Relaxed crystal structures

TmCrB4 (Pbam), no spin, relaxed in r2SCAN:
{"group": "Pbam", "cell": {"a": 5.87, "b": 11.337, "c": 3.401}, "sites": [["Tm", "4g", 0.1256, 0.1503, 0], ["Cr", "4g", 0.1219, 0.4208, 0], ["B", "4h", 0.0248, 0.6924, 0.5], ["B", "4h", 0.1138, 0.5473, 0.5], ["B", "4h", 0.1363, 0.9676, 0.5], ["B", "4h", 0.2186, 0.8158, 0.5]]}

HoWB4 (Pbam), relaxed in r2SCAN:
{"group": "Pbam", "cell": {"a": 6.009, "b": 11.61, "c": 3.608}, "sites": [["Ho", "4g", 0.1275, 0.1493, 0], ["W", "4g", 0.1303, 0.4159, 0], ["B", "4h", 0.0236, 0.6935, 0.5], ["B", "4h", 0.114, 0.5475, 0.5], ["B", "4h", 0.1335, 0.9681, 0.5], ["B", "4h", 0.213, 0.8136, 0.5]]}
